Relaxed structures: I4/mmm WSi2(001) on I-4 ZnAl2Te4(100)

13 cells of WSi2(001) on 2 of ZnAl2Te4(100), with [2-30] along [001]; the film is strained by +4.0% and +2.5% in the plane and −1.1% along its normal. The learned potential PET-MAD placed the film on the substrate, for up to three pairs of terminations. DFT then relaxed up to 6 Å on each side of the interface, with the rest of the substrate held and the rest of the film rigid, and the same atoms of each slab alone.

The interface (24 Al, 78 Si, 48 Te, 39 W and 12 Zn atoms), relaxed in r2SCAN+rVV10:
201
Lattice="0 11.8358 0 -12.012 0 0 0 0 43.2" pbc="T T F"
Te -7.456 7.337 6.616
Te -1.45 7.337 6.616
Te -10.567 10.41 6.7
Te -4.561 10.41 6.7
Al -6.044 8.815 8.122
Al -0.038 8.815 8.122
Zn -8.61 6.426 8.644
Zn -2.604 6.426 8.644
Al -9.418 11.357 8.714
Al -3.412 11.357 8.714
Te -10.584 1.603 9.722
Te -4.578 1.603 9.722
Te -7.423 4.353 9.752
Te -1.417 4.353 9.752
Te -7.498 10.209 9.943
Te -1.492 10.209 9.943
Te -10.53 7.556 9.952
Te -4.524 7.556 9.952
Al -12.007 5.905 11.348
Al -6.001 5.905 11.348
Zn -6.01 0.029 11.361
Zn -0.004 0.029 11.361
Al -8.997 2.972 11.353
Al -2.991 2.972 11.353
Te -7.575 7.488 12.761
Te -1.569 7.488 12.761
Te -10.422 10.266 12.782
Te -4.416 10.266 12.782
Te -7.44 1.57 12.938
Te -1.434 1.57 12.938
Te -10.599 4.348 12.918
Te -4.593 4.348 12.918
Al -9.009 0 14.351
Al -3.003 0 14.351
Zn -9.009 5.918 14.351
Zn -3.003 5.918 14.351
Al -6.006 8.877 14.351
Al 0 8.877 14.351
Te -10.578 1.57 15.764
Te -4.572 1.57 15.764
Te -7.419 4.348 15.785
Te -1.413 4.348 15.785
Te -10.443 7.488 15.941
Te -4.437 7.488 15.941
Te -7.596 10.266 15.921
Te -1.59 10.266 15.921
Zn -6.006 0 17.354
Zn 0 0 17.354
Al -9.009 2.959 17.354
Al -3.003 2.959 17.354
Al -6.006 5.918 17.354
Al 0 5.918 17.354
Te -7.575 7.488 18.767
Te -1.569 7.488 18.767
Te -10.422 10.266 18.788
Te -4.416 10.266 18.788
Te -7.44 1.57 18.944
Te -1.434 1.57 18.944
Te -10.599 4.348 18.924
Te -4.593 4.348 18.924
Al -11.982 8.841 20.349
Al -8.951 11.792 20.349
Al -2.947 11.752 20.271
Zn -3.175 6.055 20.364
Al -5.966 8.826 20.363
Zn -9.134 6.013 20.533
Te -4.547 1.58 21.445
Te -1.349 4.774 21.675
Te -10.078 1.768 21.805
Te -7.553 10.175 21.937
Te -1.549 10.252 21.923
Te -7.351 4.705 22.072
Te -4.415 7.639 22.124
Te -10.595 7.631 22.181
Zn -11.975 0.35 22.553
Al -2.773 2.965 22.788
Zn -5.913 0.106 23.036
Al -5.956 6.21 23.838
Al -0.572 6.452 23.758
Al -8.538 3.345 23.986
Te -10.989 4.347 24.239
Te -4.542 4.005 24.334
Te -1.548 1.304 24.369
Te -7.71 0.775 24.808
Si -1.437 6.941 26.293
Si -6.178 6.278 26.384
Si -5.191 1.516 26.537
Si -8.07 3.494 26.474
Si -8.948 7.865 26.494
Si -4.384 8.743 26.462
Si -11.754 9.681 26.518
Si -9.922 0.599 26.563
Si -0.666 2.463 26.601
Si -3.374 4.311 26.59
Si -10.749 5.182 26.595
Si -7.11 10.594 26.59
Si -2.503 11.525 26.631
W -7.552 1.118 27.676
W -5.718 3.848 27.733
W -1.102 4.71 27.742
W -3.854 6.54 27.723
W -11.272 7.441 27.729
W -2.049 9.225 27.718
W -9.418 10.188 27.74
W -4.817 11.079 27.736
W -0.197 0.164 27.779
W -2.946 1.998 27.799
W -10.342 2.875 27.755
W -8.483 5.654 27.776
W -6.654 8.363 27.768
Si -9.857 0.614 29.021
Si -5.278 1.546 29.004
Si -8.017 3.357 29
Si -3.409 4.278 29.046
Si -10.786 5.176 29.047
Si -6.17 6.096 28.99
Si -1.55 6.998 28.969
Si -8.936 7.918 29.001
Si -4.359 8.822 28.983
Si -11.764 9.711 28.998
Si -7.124 10.672 29.031
Si -2.486 11.537 29.049
Si -0.64 2.431 29.054
Si -0.175 0.166 30.308
Si -7.569 1.094 30.303
Si -2.956 1.989 30.312
Si -10.331 2.897 30.3
Si -5.726 3.819 30.291
Si -1.101 4.726 30.306
Si -8.48 5.634 30.308
Si -3.874 6.547 30.299
Si -11.27 7.452 30.296
Si -6.645 8.355 30.304
Si -2.036 9.253 30.289
Si -9.427 10.179 30.296
Si -4.804 11.092 30.292
W -9.881 0.623 31.587
W -5.261 1.533 31.587
W -0.641 2.444 31.587
W -8.033 3.354 31.587
W -3.413 4.264 31.587
W -10.805 5.175 31.587
W -6.185 6.085 31.587
W -1.565 6.996 31.587
W -8.957 7.906 31.587
W -4.337 8.817 31.587
W -11.729 9.727 31.587
W -7.109 10.638 31.587
W -2.489 11.548 31.587
Si -0.178 0.167 32.85
Si -7.57 1.077 32.85
Si -2.95 1.987 32.85
Si -10.342 2.898 32.85
Si -5.722 3.808 32.85
Si -1.102 4.719 32.85
Si -8.494 5.629 32.85
Si -3.874 6.54 32.85
Si -11.266 7.45 32.85
Si -6.646 8.361 32.85
Si -2.026 9.271 32.85
Si -9.418 10.181 32.85
Si -4.798 11.092 32.85
Si -9.881 0.619 34.135
Si -5.261 1.53 34.135
Si -0.641 2.44 34.135
Si -8.033 3.351 34.135
Si -3.413 4.261 34.135
Si -10.805 5.172 34.135
Si -6.185 6.082 34.135
Si -1.565 6.992 34.135
Si -8.957 7.903 34.135
Si -4.337 8.813 34.135
Si -11.729 9.724 34.135
Si -7.109 10.634 34.135
Si -2.489 11.545 34.135
W -0.182 0.164 35.401
W -7.574 1.075 35.401
W -2.954 1.985 35.401
W -10.346 2.896 35.401
W -5.726 3.806 35.401
W -1.106 4.716 35.401
W -8.498 5.627 35.401
W -3.878 6.537 35.401
W -11.27 7.448 35.401
W -6.65 8.358 35.401
W -2.03 9.269 35.401
W -9.422 10.179 35.401
W -4.802 11.089 35.401
Si -9.88 0.619 36.595
Si -5.26 1.529 36.595
Si -0.64 2.44 36.595
Si -8.032 3.35 36.595
Si -3.412 4.261 36.595
Si -10.804 5.171 36.595
Si -6.184 6.082 36.595
Si -1.564 6.992 36.595
Si -8.956 7.903 36.595
Si -4.336 8.813 36.595
Si -11.728 9.723 36.595
Si -7.108 10.634 36.595
Si -2.488 11.544 36.595

The strained slab of I4/mmm WSi2(001) alone (78 Si and 39 W atoms), relaxed in r2SCAN+rVV10:
117
Lattice="0 11.8358 0 -12.012 0 0 0 0 23.04" pbc="T T F"
Si -9.861 0.647 6.51
Si -5.242 1.557 6.51
Si -0.622 2.468 6.51
Si -8.014 3.378 6.51
Si -3.393 4.288 6.51
Si -10.786 5.199 6.51
Si -6.165 6.109 6.51
Si -1.546 7.02 6.51
Si -8.938 7.93 6.51
Si -4.318 8.841 6.51
Si -11.71 9.751 6.51
Si -7.09 10.662 6.51
Si -2.47 11.572 6.51
W -0.16 0.192 7.683
W -7.552 1.102 7.683
W -2.932 2.013 7.683
W -10.324 2.923 7.683
W -5.704 3.833 7.683
W -1.084 4.744 7.683
W -8.476 5.654 7.683
W -3.856 6.565 7.683
W -11.248 7.475 7.683
W -6.628 8.386 7.683
W -2.008 9.296 7.683
W -9.4 10.207 7.683
W -4.78 11.117 7.683
Si -9.861 0.647 8.961
Si -5.241 1.557 8.961
Si -0.621 2.468 8.961
Si -8.013 3.378 8.961
Si -3.393 4.289 8.961
Si -10.785 5.199 8.961
Si -6.165 6.11 8.961
Si -1.545 7.02 8.961
Si -8.937 7.931 8.961
Si -4.317 8.841 8.961
Si -11.709 9.751 8.961
Si -7.089 10.662 8.961
Si -2.469 11.572 8.961
Si -0.16 0.194 10.23
Si -7.552 1.104 10.23
Si -2.932 2.014 10.23
Si -10.324 2.925 10.23
Si -5.704 3.835 10.23
Si -1.084 4.746 10.23
Si -8.476 5.656 10.23
Si -3.856 6.567 10.23
Si -11.248 7.477 10.23
Si -6.628 8.387 10.23
Si -2.008 9.298 10.23
Si -9.4 10.208 10.23
Si -4.78 11.119 10.23
W -9.863 0.649 11.522
W -5.242 1.56 11.522
W -0.623 2.47 11.522
W -8.014 3.38 11.522
W -3.395 4.291 11.522
W -10.787 5.201 11.522
W -6.167 6.112 11.522
W -1.546 7.022 11.522
W -8.939 7.933 11.522
W -4.319 8.843 11.522
W -11.71 9.754 11.522
W -7.09 10.664 11.522
W -2.47 11.574 11.522
Si -0.16 0.193 12.786
Si -7.552 1.103 12.786
Si -2.932 2.014 12.786
Si -10.323 2.924 12.786
Si -5.704 3.835 12.786
Si -1.083 4.745 12.786
Si -8.476 5.656 12.786
Si -3.856 6.566 12.786
Si -11.248 7.476 12.786
Si -6.628 8.387 12.786
Si -2.007 9.297 12.786
Si -9.399 10.208 12.786
Si -4.779 11.118 12.786
Si -9.863 0.646 14.07
Si -5.243 1.556 14.07
Si -0.623 2.467 14.07
Si -8.015 3.377 14.07
Si -3.395 4.288 14.07
Si -10.787 5.198 14.07
Si -6.167 6.109 14.07
Si -1.547 7.019 14.07
Si -8.939 7.929 14.07
Si -4.319 8.84 14.07
Si -11.711 9.75 14.07
Si -7.091 10.661 14.07
Si -2.471 11.571 14.07
W -0.163 0.191 15.336
W -7.555 1.101 15.336
W -2.935 2.011 15.336
W -10.327 2.922 15.336
W -5.707 3.832 15.336
W -1.087 4.743 15.336
W -8.479 5.653 15.336
W -3.859 6.564 15.336
W -11.251 7.474 15.336
W -6.631 8.385 15.336
W -2.011 9.295 15.336
W -9.403 10.206 15.336
W -4.783 11.116 15.336
Si -9.862 0.645 16.53
Si -5.242 1.556 16.53
Si -0.622 2.466 16.53
Si -8.014 3.377 16.53
Si -3.394 4.287 16.53
Si -10.786 5.198 16.53
Si -6.166 6.108 16.53
Si -1.546 7.019 16.53
Si -8.938 7.929 16.53
Si -4.318 8.839 16.53
Si -11.71 9.75 16.53
Si -7.09 10.66 16.53
Si -2.47 11.571 16.53
